Relaxed surfaces of AlN (P4/nmm)

Miller indices refer to the conventional cell with roughly a = 3.5 Å, c = 4.0 Å. A slab's termination, or an adsorbate's site, needn't be the most stable one. Unless it was free, the lattice is the bulk crystal's, which may come from another functional.

A (001) slab (8 Al and 8 N atoms), relaxed in r2SCAN+rVV10:
16
Lattice="3.5956 0 0 0 3.5956 0 0 0 25.9158" pbc="T T F"
N 0.899 0.899 6.961
Al 2.697 0.899 7.533
Al 0.899 2.697 7.533
N 2.697 2.697 8.111
N 0.899 0.899 10.568
Al 2.697 0.899 11.153
Al 0.899 2.697 11.153
N 2.697 2.697 11.737
N 0.899 0.899 14.178
Al 2.697 0.899 14.763
Al 0.899 2.697 14.763
N 2.697 2.697 15.347
N 0.899 0.899 17.805
Al 2.697 0.899 18.383
Al 0.899 2.697 18.383
N 2.697 2.697 18.955

A (001) slab (12 Al and 12 N atoms), relaxed in r2SCAN+rVV10 with the first 8 atoms held:
24
Lattice="3.5956 0 0 0 3.5956 0 0 0 33.1325" pbc="T T F"
N 0.899 0.899 14.177
Al 2.697 0.899 14.762
Al 0.899 2.697 14.762
N 2.697 2.697 15.347
N 0.899 0.899 17.785
Al 2.697 0.899 18.37
Al 0.899 2.697 18.37
N 2.697 2.697 18.956
N 0.899 0.899 6.961
Al 2.697 0.899 7.533
Al 0.899 2.697 7.533
N 2.697 2.697 8.111
N 0.899 0.899 10.568
Al 2.697 0.899 11.153
Al 0.899 2.697 11.153
N 2.697 2.697 11.737
N 0.899 0.899 21.395
Al 2.697 0.899 21.98
Al 0.899 2.697 21.98
N 2.697 2.697 22.564
N 0.899 0.899 25.022
Al 2.697 0.899 25.6
Al 0.899 2.697 25.6
N 2.697 2.697 26.172
